Relaxed structures from a DFT study of an O vacancy near the interface of amorphous HfO2 on monolayer MoS2

They can include metastable forms and reference structures, such as a clean host or a free molecule. Learned potentials proposed many of the starting structures, and made any amorphous part.

A periodic cell (H8Hf46Mo16O95S32, charge +1, net moment 1 μB), relaxed in r2SCAN+rVV10:
197
Lattice="12.6898 0 0 0 10.9897 0 0 0 19.6023" pbc="T T T"
S 7.709 1.458 1.483
S 9.371 4.145 1.523
S 12.565 4.141 1.547
S 1.46 6.913 1.543
S 7.757 6.929 1.504
S 10.971 6.885 1.472
S 9.397 9.704 1.514
S 12.599 9.685 1.501
S 1.462 1.443 1.578
S 10.968 1.404 1.571
S 4.58 1.457 1.584
S 3.015 4.179 1.617
S 6.156 4.184 1.555
S 4.581 6.952 1.589
S 3.05 9.701 1.559
S 6.182 9.707 1.564
Mo 9.359 6.003 3.039
Mo 11.022 8.718 3.019
Mo 3.019 0.529 3.147
Mo 6.186 0.545 3.12
Mo 12.595 0.483 3.113
Mo 9.254 0.567 3.062
Mo 7.76 3.266 3.079
Mo 10.953 3.262 3.1
Mo 3.022 6.018 3.145
Mo 6.192 6.023 3.099
Mo 12.541 5.991 3.072
Mo 1.459 8.75 3.086
Mo 4.62 8.778 3.128
Mo 7.784 8.761 3.059
Mo 1.434 3.256 3.161
Mo 4.604 3.276 3.156
S 9.413 9.653 4.546
S 10.901 1.397 4.622
S 9.355 4.193 4.628
S 7.805 6.943 4.617
S 10.931 6.905 4.578
S 12.561 9.633 4.606
S 1.43 1.417 4.722
S 4.606 1.438 4.705
S 7.748 1.472 4.684
S 3.024 4.199 4.733
S 6.218 4.205 4.667
S 12.513 4.192 4.668
S 1.415 6.926 4.662
S 4.632 6.942 4.678
S 3.023 9.661 4.677
S 6.232 9.68 4.668
H 11.322 7.973 6.597
H 8.93 10.002 6.649
H 8.884 3.445 7.111
O 12.065 7.87 7.206
O 11.803 10.729 7.178
O 9.036 10.662 7.349
Hf 10.542 1.174 7.402
O 11.886 2.56 7.367
H 6.182 5.447 7.369
O 6.664 6.28 7.514
O 3.409 6.573 7.598
O 5.207 3.923 7.833
O 8.809 2.859 7.887
O 1.867 9.926 7.925
O 4.24 9.852 7.874
O 1.235 4.854 7.97
O 2.582 2.668 8.11
O 5.09 1.159 8.226
Hf 3.404 4.683 8.16
Hf 12.51 6.184 8.318
Hf 3.032 0.625 8.364
O 11.034 4.929 8.386
O 7.478 8.922 8.544
Hf 12.643 9.539 8.46
Hf 6.537 2.652 8.628
Hf 3.158 8.254 8.561
Hf 0.578 2.973 8.67
Hf 5.968 10.273 8.769
O 1.131 7.708 8.966
O 7.449 0.709 9.2
O 10.412 0.675 9.349
O 0.926 1.062 9.262
Hf 7.105 6.963 9.253
O 9.068 6.371 9.424
O 10.7 8.794 9.443
Hf 9.081 9.984 9.389
O 5.149 7.904 9.496
O 7.392 4.433 9.576
Hf 9.533 4.35 9.63
O 3.599 5.146 10.129
O 3.157 0.242 10.285
O 12.231 6.4 10.341
O 11.264 3.139 10.386
O 5.921 2.524 10.511
O 1.029 3.691 10.522
O 0.425 9.734 10.458
O 2.948 8.188 10.668
O 5.778 10.521 10.71
O 8.62 2.677 10.91
Hf 10.159 7.277 10.95
O 8.434 8.485 10.864
O 6.375 6.19 11.106
Hf 1.157 0.533 11.23
Hf 10.321 1.554 11.222
Hf 4.476 6.869 11.231
Hf 0.817 7.885 11.162
O 8.87 10.922 11.26
Hf 7.091 1.037 11.379
O 10.27 5.242 11.377
Hf 6.754 4.147 11.589
Hf 2.77 3.982 11.704
Hf 12.231 4.624 11.693
Hf 4.044 10.181 11.839
O 1.466 5.553 12.02
O 11.623 8.143 12.088
O 12.054 0.808 12.17
O 2.025 2.13 12.305
O 4.838 4.186 12.368
O 5.119 8.518 12.399
O 2.108 10.262 12.488
Hf 8.255 9.275 12.754
O 4.603 0.607 12.979
O 6.9 2.406 12.982
O 8.159 4.68 13.008
O 9.283 7.361 12.99
O 1.478 7.918 13.028
O 3.711 6.497 13.125
O 7.126 10.856 13.137
O 9.804 1.709 13.212
O 12.374 3.54 13.361
O 9.963 9.818 13.473
O 12.182 6.127 13.692
O 2.7 4.094 13.754
Hf 11.143 0.379 14.118
Hf 1.737 6.123 14.06
Hf 11.048 7.94 14.07
Hf 1.343 2.532 14.246
O 6.005 5.94 14.209
Hf 8.544 3.021 14.26
Hf 4.997 7.726 14.304
O 7.156 8.302 14.341
Hf 5.914 0.89 14.441
Hf 8.047 6.282 14.394
Hf 1.592 9.467 14.393
Hf 4.62 4.49 14.501
O 12.244 9.617 14.481
O 1.747 0.515 14.733
O 3.538 9.07 14.834
O 4.752 2.483 15.116
O 9.995 6.175 15.146
Hf 11.557 4.784 15.238
O 12.441 1.721 15.354
O 10.202 3.251 15.427
O 0.917 4.571 15.395
O 1.271 7.57 15.402
O 7.524 1.795 15.507
O 7.815 4.524 15.495
O 3.424 5.889 15.496
O 5.691 10.312 15.64
O 10.168 0.531 15.788
O 9.96 8.703 15.85
O 2.243 2.586 16.156
O 5.238 7.812 16.333
O 11.97 6.51 16.494
O 7.846 6.937 16.453
O 5.272 4.495 16.585
Hf 7.054 8.889 16.589
O 1.627 9.658 16.675
Hf 1.271 0.69 16.778
Hf 3.888 9.499 16.85
Hf 11.214 2.064 17.054
Hf 4.225 2.443 17.108
Hf 10.15 7.118 17.129
O 8.066 10.529 17.093
O 11.8 4.055 17.2
O 3.336 0.516 17.321
Hf 7.203 5.066 17.324
Hf 0.796 7.731 17.303
O 12.051 0.104 17.407
Hf 1.2 3.981 17.357
Hf 10.235 10.18 17.352
Hf 7.738 1.544 17.496
Hf 3.789 5.988 17.481
O 3.058 7.907 17.806
O 5.797 1.563 17.899
O 1.615 5.924 17.885
O 11.581 8.474 17.944
O 0.521 2.189 18.038
O 7.836 3.427 18.104
O 3.243 3.994 18.056
O 5.644 9.425 18.13
O 9.729 1.243 18.179
O 9.142 5.66 18.219
O 8.916 8.527 18.227
O 5.673 6.075 18.494
H 5.832 10.261 18.581
H 9.513 4.91 18.702
H 5.836 6.778 19.136
H 8.811 8.44 19.183

A periodic cell (H8Hf46Mo16O95S32, charge +2), relaxed in r2SCAN+rVV10:
197
Lattice="12.6898 0 0 0 10.9897 0 0 0 19.6023" pbc="T T T"
S 7.758 1.436 1.508
S 10.984 1.44 1.531
S 6.171 4.176 1.543
S 9.379 4.156 1.509
S 12.578 4.162 1.533
S 1.466 6.925 1.532
S 7.757 6.923 1.496
S 10.973 6.908 1.47
S 3.048 9.698 1.547
S 9.381 9.699 1.491
S 12.586 9.698 1.491
S 1.461 1.442 1.572
S 4.596 1.448 1.572
S 3.027 4.18 1.601
S 4.586 6.945 1.579
S 6.181 9.696 1.552
Mo 9.363 6.011 3.031
Mo 10.985 8.755 3.013
Mo 3.029 0.52 3.134
Mo 6.197 0.525 3.109
Mo 9.363 0.526 3.05
Mo 12.555 0.51 3.101
Mo 1.442 3.264 3.145
Mo 4.616 3.269 3.142
Mo 7.783 3.267 3.068
Mo 10.966 3.274 3.086
Mo 3.026 6.02 3.135
Mo 6.198 6.016 3.092
Mo 12.552 6.009 3.064
Mo 1.453 8.76 3.076
Mo 4.617 8.771 3.12
Mo 7.785 8.757 3.052
S 7.796 1.444 4.635
S 10.922 1.428 4.621
S 9.367 4.2 4.62
S 7.805 6.937 4.613
S 10.934 6.925 4.565
S 9.397 9.649 4.554
S 12.547 9.648 4.598
S 1.428 1.419 4.696
S 4.62 1.431 4.692
S 3.033 4.195 4.718
S 6.23 4.193 4.657
S 12.527 4.207 4.656
S 1.421 6.938 4.654
S 4.634 6.935 4.674
S 3.02 9.661 4.67
S 6.23 9.672 4.661
H 11.262 7.967 6.66
H 8.895 10.004 6.68
H 8.899 3.441 7.127
O 12.053 7.858 7.202
O 11.786 10.716 7.167
O 11.901 2.547 7.342
O 9.028 10.686 7.349
H 6.185 5.437 7.394
Hf 10.544 1.174 7.452
O 6.663 6.277 7.513
O 3.415 6.575 7.599
O 5.208 3.918 7.832
O 8.818 2.837 7.887
O 1.859 9.931 7.917
O 4.233 9.854 7.861
O 1.238 4.859 7.962
O 2.582 2.67 8.102
O 5.088 1.15 8.235
Hf 3.409 4.685 8.174
Hf 12.509 6.181 8.331
Hf 3.027 0.625 8.374
O 11.043 4.91 8.394
O 7.482 8.925 8.531
Hf 12.637 9.536 8.461
Hf 6.532 2.64 8.64
Hf 3.153 8.259 8.559
Hf 0.58 2.978 8.665
Hf 5.953 10.253 8.79
O 1.125 7.715 8.959
O 7.445 0.696 9.211
O 0.927 1.068 9.263
Hf 7.111 6.966 9.254
O 10.43 0.66 9.371
O 9.07 6.367 9.423
O 10.691 8.791 9.438
Hf 9.071 9.983 9.401
O 5.158 7.939 9.496
Hf 9.534 4.346 9.646
O 7.396 4.422 9.576
O 3.603 5.149 10.134
O 3.154 0.235 10.291
O 12.232 6.402 10.348
O 11.262 3.131 10.396
O 5.917 2.521 10.518
O 1.031 3.696 10.515
O 0.417 9.738 10.454
O 2.943 8.187 10.662
O 5.772 10.524 10.728
O 8.621 2.672 10.918
O 8.426 8.484 10.862
Hf 10.158 7.277 10.953
O 6.368 6.188 11.094
Hf 1.152 0.536 11.234
Hf 10.322 1.552 11.245
Hf 4.475 6.882 11.231
Hf 0.813 7.892 11.165
O 8.871 10.919 11.27
Hf 7.091 1.035 11.389
O 10.271 5.241 11.381
Hf 6.75 4.146 11.592
Hf 2.772 3.982 11.709
Hf 12.233 4.621 11.698
Hf 4.039 10.185 11.854
O 1.464 5.546 12.024
O 11.618 8.149 12.091
O 12.055 0.803 12.187
O 2.018 2.132 12.306
O 4.838 4.176 12.375
O 5.112 8.517 12.407
O 2.098 10.261 12.489
Hf 8.252 9.274 12.758
O 4.592 0.614 12.991
O 6.899 2.405 12.987
O 8.158 4.68 13.008
O 9.278 7.361 12.989
O 1.476 7.916 13.029
O 3.708 6.491 13.114
O 7.122 10.853 13.143
O 9.803 1.705 13.226
O 12.369 3.537 13.367
O 9.959 9.816 13.483
O 12.179 6.125 13.689
O 2.701 4.089 13.761
Hf 11.142 0.372 14.132
Hf 1.737 6.12 14.059
Hf 11.046 7.936 14.072
O 6.003 5.934 14.208
Hf 1.342 2.529 14.25
Hf 8.544 3.023 14.262
Hf 4.987 7.715 14.308
O 7.151 8.301 14.343
Hf 5.912 0.891 14.444
Hf 8.042 6.28 14.393
Hf 1.59 9.465 14.396
Hf 4.622 4.48 14.502
O 12.24 9.61 14.496
O 1.744 0.513 14.739
O 3.538 9.074 14.834
O 4.754 2.481 15.129
O 9.991 6.172 15.144
Hf 11.557 4.782 15.234
O 12.44 1.719 15.366
O 10.199 3.251 15.436
O 0.917 4.571 15.397
O 1.282 7.568 15.403
O 7.524 1.795 15.508
O 7.813 4.522 15.499
O 3.434 5.897 15.49
O 5.691 10.319 15.651
O 10.165 0.533 15.803
O 9.946 8.706 15.858
O 2.243 2.584 16.164
O 5.238 7.813 16.337
O 11.969 6.519 16.479
O 7.839 6.934 16.454
O 5.27 4.494 16.598
Hf 7.056 8.893 16.576
O 1.626 9.657 16.681
Hf 1.268 0.689 16.784
Hf 3.887 9.499 16.851
Hf 11.212 2.067 17.06
Hf 4.225 2.44 17.117
Hf 10.146 7.114 17.12
O 8.065 10.53 17.115
O 11.798 4.061 17.206
O 3.334 0.515 17.334
Hf 7.196 5.067 17.322
Hf 0.794 7.731 17.298
O 12.048 0.104 17.424
Hf 1.199 3.981 17.357
Hf 10.232 10.178 17.36
Hf 7.741 1.549 17.489
Hf 3.788 5.989 17.476
O 3.062 7.908 17.816
O 5.803 1.561 17.916
O 1.611 5.926 17.889
O 11.576 8.467 17.953
O 0.519 2.192 18.051
O 7.83 3.432 18.12
O 3.242 3.995 18.064
O 5.647 9.429 18.134
O 9.727 1.25 18.197
O 9.141 5.664 18.229
O 8.909 8.517 18.231
O 5.671 6.098 18.502
H 5.838 10.29 18.536
H 9.521 4.883 18.65
H 5.839 6.893 19.023
H 8.771 8.349 19.17

A periodic cell (H8Hf46Mo16O95S32), relaxed in r2SCAN+rVV10:
197
Lattice="12.6898 0 0 0 10.9897 0 0 0 19.6023" pbc="T T T"
S 2.14 1.75 1.382
S 11.62 1.719 1.397
S 0.558 4.467 1.411
S 11.621 7.207 1.426
S 0.536 9.995 1.371
S 10.009 9.984 1.443
S 5.274 1.746 1.521
S 8.408 1.751 1.516
S 3.695 4.506 1.506
S 10.018 4.469 1.483
S 2.136 7.231 1.469
S 3.732 10.024 1.476
S 6.844 4.507 1.559
S 8.405 7.224 1.551
S 5.28 7.279 1.597
S 6.845 10.007 1.552
Mo 0.568 0.842 2.903
Mo 10.054 0.824 2.999
Mo 3.631 0.865 3.004
Mo 2.103 3.515 2.971
Mo 11.657 3.548 2.979
Mo 0.532 6.305 2.988
Mo 10.048 6.313 3.025
Mo 2.106 9.103 2.985
Mo 11.646 9.073 2.952
Mo 6.853 0.838 3.107
Mo 5.249 3.568 3.092
Mo 8.451 3.573 3.075
Mo 3.675 6.331 3.085
Mo 6.847 6.326 3.135
Mo 5.261 9.104 3.113
Mo 8.452 9.074 3.066
S 11.726 1.723 4.51
S 0.546 4.425 4.533
S 11.653 7.248 4.514
S 10.101 9.974 4.538
S 0.55 10.055 4.503
S 5.182 1.742 4.631
S 8.503 1.738 4.628
S 3.616 4.444 4.607
S 10.094 4.476 4.582
S 8.488 7.238 4.638
S 2.062 7.273 4.58
S 3.597 10.07 4.594
S 6.855 4.469 4.66
S 5.237 7.255 4.679
S 6.869 9.993 4.661
S 2.312 2.071 6.623
H 8.409 10.015 6.729
H 10.914 7.356 7.125
H 8.693 3.289 7.176
O 11.671 10.567 7.241
O 8.898 10.576 7.335
H 6.082 5.318 7.384
O 11.823 7.416 7.441
Hf 10.41 1.034 7.516
O 11.679 2.486 7.487
O 6.515 6.18 7.513
O 3.395 6.461 7.556
O 1.255 4.691 7.656
O 5.12 3.753 7.759
O 8.625 2.688 7.935
O 4.057 9.631 7.86
O 1.673 9.617 7.956
Hf 3.321 4.543 8.147
Hf 2.861 0.331 8.312
O 4.916 0.937 8.27
Hf 0.684 2.786 8.408
O 10.761 4.876 8.399
Hf 12.416 9.201 8.407
O 7.301 8.834 8.493
Hf 6.338 2.464 8.649
Hf 12.511 5.75 8.606
Hf 3.02 8.02 8.639
Hf 5.724 10.066 8.882
O 1.042 7.403 9.078
O 7.245 0.532 9.249
O 0.866 0.983 9.227
Hf 6.94 6.882 9.259
O 10.201 0.591 9.406
O 8.864 6.319 9.449
O 10.458 8.737 9.437
Hf 8.836 9.914 9.418
O 2.708 3.053 9.513
O 7.207 4.314 9.568
Hf 9.343 4.279 9.646
O 5.032 7.908 9.58
O 0.373 4.144 9.977
O 3.405 5.441 10.06
O 2.933 0.028 10.313
O 0.191 9.607 10.352
O 5.693 2.42 10.516
O 11.932 6.442 10.486
O 10.883 3.08 10.601
O 2.808 8.141 10.791
O 5.547 10.443 10.808
O 8.187 8.429 10.869
O 8.314 2.538 10.989
Hf 9.957 7.244 10.966
O 6.255 6.112 11.111
Hf 0.935 0.405 11.17
Hf 0.628 7.834 11.195
Hf 10.07 1.443 11.311
Hf 4.345 6.762 11.32
O 8.634 10.82 11.316
Hf 6.86 0.955 11.424
Hf 2.611 3.906 11.36
O 9.994 5.224 11.41
Hf 6.567 4.055 11.55
Hf 11.932 4.58 11.682
Hf 3.786 10.02 11.857
O 1.254 5.38 11.963
O 1.527 2.196 12.059
O 11.391 8.174 12.145
O 11.808 0.644 12.181
O 4.58 4.246 12.197
O 5 8.447 12.465
O 1.81 10.136 12.479
Hf 8.015 9.199 12.777
O 6.585 2.345 13.022
O 7.934 4.581 13.025
O 9.04 7.295 13.004
O 4.277 0.456 13.066
O 1.251 7.791 13.055
O 3.501 6.456 13.194
O 6.899 10.792 13.189
O 9.571 1.6 13.286
O 12.067 3.469 13.382
O 9.712 9.739 13.533
O 2.523 3.926 13.638
O 11.938 6.041 13.649
Hf 1.538 5.973 14.002
Hf 10.944 0.264 14.143
Hf 1.091 2.493 14.135
Hf 10.82 7.851 14.076
O 5.776 5.856 14.192
Hf 8.296 2.925 14.266
Hf 4.806 7.668 14.338
Hf 5.638 0.78 14.447
Hf 4.373 4.387 14.422
Hf 7.815 6.185 14.396
O 6.955 8.22 14.404
Hf 1.366 9.359 14.393
O 12.017 9.499 14.565
O 1.48 0.446 14.66
O 3.322 9.001 14.836
O 4.537 2.416 15.096
O 9.754 6.073 15.145
Hf 11.323 4.682 15.19
O 12.216 1.662 15.35
O 0.693 4.465 15.328
O 1.125 7.438 15.39
O 7.288 1.689 15.504
O 9.945 3.17 15.459
O 7.58 4.431 15.509
O 3.163 5.681 15.497
O 5.473 10.19 15.669
O 9.954 0.443 15.817
O 9.687 8.62 15.881
O 2.033 2.508 16.098
O 11.746 6.461 16.415
O 5.008 7.694 16.374
O 7.612 6.833 16.486
O 5.048 4.398 16.582
Hf 6.85 8.795 16.613
O 1.414 9.584 16.645
Hf 1.055 0.628 16.714
Hf 3.67 9.419 16.852
Hf 10.998 1.99 17.044
Hf 4.001 2.382 17.073
Hf 9.927 7.028 17.11
O 7.849 10.436 17.148
O 11.595 3.991 17.173
O 3.118 0.44 17.282
Hf 0.993 3.895 17.3
Hf 6.961 4.965 17.329
Hf 0.587 7.643 17.255
O 11.85 0.03 17.412
Hf 10.035 10.095 17.378
Hf 7.529 1.458 17.464
Hf 3.561 5.892 17.453
O 2.833 7.824 17.802
O 5.582 1.479 17.861
O 1.383 5.84 17.861
O 11.372 8.384 17.929
O 0.327 2.118 18.011
O 7.618 3.334 18.125
O 3.006 3.9 18.057
O 9.526 1.17 18.196
O 8.918 5.586 18.243
O 5.426 9.341 18.165
O 8.723 8.445 18.267
O 5.412 5.94 18.527
H 5.624 10.206 18.554
H 9.312 4.811 18.664
H 5.56 6.681 19.134
H 8.6 8.19 19.192

A periodic cell (H8Hf46Mo16O95S32, charge +1, net moment 1 μB), relaxed in r2SCAN+rVV10:
197
Lattice="12.6898 0 0 0 10.9897 0 0 0 19.6023" pbc="T T T"
S 7.715 1.46 1.49
S 9.377 4.147 1.53
S 7.762 6.932 1.511
S 10.977 6.888 1.48
S 9.403 9.706 1.521
S 12.605 9.687 1.508
S 1.468 1.445 1.585
S 10.974 1.407 1.577
S 4.586 1.459 1.591
S 12.571 4.144 1.553
S 3.021 4.182 1.624
S 6.162 4.186 1.562
S 1.466 6.916 1.55
S 4.586 6.954 1.596
S 3.056 9.703 1.566
S 6.188 9.709 1.571
Mo 9.365 6.005 3.046
Mo 11.029 8.721 3.027
Mo 6.192 0.547 3.127
Mo 12.601 0.486 3.119
Mo 9.261 0.569 3.069
Mo 7.766 3.268 3.086
Mo 10.958 3.264 3.106
Mo 6.198 6.025 3.107
Mo 12.547 5.994 3.079
Mo 1.465 8.752 3.093
Mo 4.625 8.78 3.135
Mo 7.79 8.764 3.066
Mo 3.025 0.532 3.153
Mo 1.44 3.258 3.168
Mo 4.609 3.278 3.163
Mo 3.028 6.021 3.153
S 10.907 1.4 4.629
S 9.361 4.195 4.635
S 7.811 6.945 4.624
S 10.937 6.908 4.585
S 12.567 9.636 4.614
S 9.419 9.656 4.553
S 1.436 1.42 4.728
S 4.612 1.44 4.711
S 7.755 1.474 4.69
S 3.03 4.201 4.74
S 6.224 4.207 4.673
S 12.519 4.194 4.674
S 1.421 6.928 4.669
S 4.638 6.944 4.685
S 3.03 9.663 4.685
S 6.238 9.683 4.675
H 11.33 7.981 6.603
H 8.935 10 6.657
H 8.887 3.454 7.116
O 12.072 7.875 7.213
O 11.795 10.728 7.185
Hf 10.536 1.174 7.408
O 11.879 2.561 7.376
H 6.186 5.457 7.361
O 9.025 10.661 7.358
O 6.681 6.281 7.512
O 3.399 6.571 7.596
O 5.204 3.934 7.837
O 8.807 2.869 7.892
O 1.871 9.926 7.927
O 4.246 9.851 7.896
O 1.229 4.852 7.979
O 2.577 2.668 8.118
O 5.089 1.171 8.219
Hf 3.399 4.683 8.164
Hf 12.51 6.188 8.325
Hf 3.032 0.626 8.369
O 11.033 4.934 8.391
Hf 12.65 9.546 8.467
Hf 6.536 2.666 8.633
Hf 3.163 8.247 8.571
O 7.473 8.923 8.56
Hf 0.572 2.972 8.679
Hf 5.982 10.298 8.757
O 1.134 7.71 8.975
O 7.451 0.73 9.203
O 0.92 1.057 9.265
Hf 7.102 6.958 9.259
O 10.409 0.677 9.355
O 9.07 6.374 9.433
O 10.702 8.795 9.449
Hf 9.086 9.981 9.398
O 5.138 7.857 9.497
O 7.389 4.443 9.583
Hf 9.533 4.355 9.635
O 3.594 5.144 10.133
O 3.156 0.251 10.289
O 12.234 6.4 10.349
O 11.264 3.141 10.389
O 5.917 2.532 10.515
O 1.029 3.686 10.532
O 0.427 9.735 10.465
O 2.953 8.191 10.68
O 5.777 10.519 10.698
O 8.618 2.684 10.916
O 8.441 8.488 10.873
Hf 10.161 7.277 10.959
O 6.383 6.193 11.125
Hf 1.157 0.536 11.236
Hf 10.318 1.558 11.227
Hf 4.479 6.857 11.242
Hf 0.82 7.886 11.169
O 8.866 10.928 11.263
Hf 7.084 1.04 11.382
O 10.272 5.242 11.385
Hf 6.757 4.151 11.598
Hf 2.77 3.979 11.71
Hf 12.233 4.625 11.701
Hf 4.044 10.177 11.833
O 1.47 5.553 12.026
O 11.626 8.146 12.095
O 12.052 0.811 12.172
O 2.026 2.128 12.314
O 4.837 4.203 12.371
O 5.124 8.519 12.399
O 2.111 10.265 12.492
Hf 8.258 9.279 12.76
O 4.612 0.606 12.968
O 6.898 2.409 12.986
O 8.16 4.683 13.017
O 9.286 7.363 12.998
O 1.478 7.919 13.035
O 3.713 6.506 13.148
O 7.126 10.859 13.139
O 9.803 1.712 13.217
O 12.375 3.54 13.367
O 9.966 9.821 13.477
O 12.183 6.127 13.697
O 2.702 4.094 13.759
Hf 11.145 0.383 14.123
Hf 1.739 6.124 14.069
Hf 11.052 7.942 14.077
O 6.006 5.948 14.223
Hf 1.346 2.534 14.254
Hf 8.544 3.022 14.267
Hf 5.006 7.74 14.307
O 7.162 8.307 14.348
Hf 5.912 0.892 14.443
Hf 8.049 6.284 14.401
Hf 1.594 9.468 14.398
Hf 4.62 4.498 14.511
O 12.246 9.621 14.486
O 1.75 0.517 14.739
O 3.539 9.073 14.84
O 4.751 2.485 15.119
Hf 11.558 4.785 15.244
O 9.997 6.176 15.154
O 12.443 1.721 15.361
O 10.202 3.252 15.432
O 0.916 4.57 15.401
O 1.272 7.571 15.409
O 7.523 1.794 15.51
O 7.817 4.526 15.503
O 3.413 5.875 15.515
O 5.693 10.312 15.64
O 10.169 0.533 15.794
O 9.963 8.704 15.855
O 2.245 2.587 16.164
O 5.238 7.815 16.339
O 11.972 6.51 16.5
O 7.847 6.939 16.461
O 5.274 4.494 16.595
Hf 7.055 8.891 16.596
O 1.628 9.659 16.683
Hf 1.273 0.691 16.784
Hf 3.887 9.499 16.857
Hf 11.216 2.065 17.06
Hf 4.226 2.445 17.113
Hf 10.152 7.119 17.135
O 8.068 10.531 17.098
O 11.801 4.055 17.207
O 3.338 0.517 17.326
Hf 7.205 5.068 17.331
Hf 0.798 7.731 17.311
O 12.052 0.105 17.413
Hf 1.201 3.982 17.364
Hf 10.236 10.182 17.358
Hf 7.739 1.545 17.5
Hf 3.787 5.985 17.494
O 3.059 7.906 17.814
O 5.799 1.562 17.903
O 1.613 5.924 17.896
O 0.522 2.189 18.045
O 11.583 8.475 17.951
O 7.837 3.428 18.11
O 3.243 3.992 18.067
O 5.643 9.432 18.135
O 9.73 1.244 18.185
O 9.144 5.662 18.226
O 8.918 8.53 18.234
O 5.675 6.076 18.502
H 5.829 10.271 18.582
H 9.516 4.912 18.708
H 5.838 6.779 19.144
H 8.814 8.441 19.189
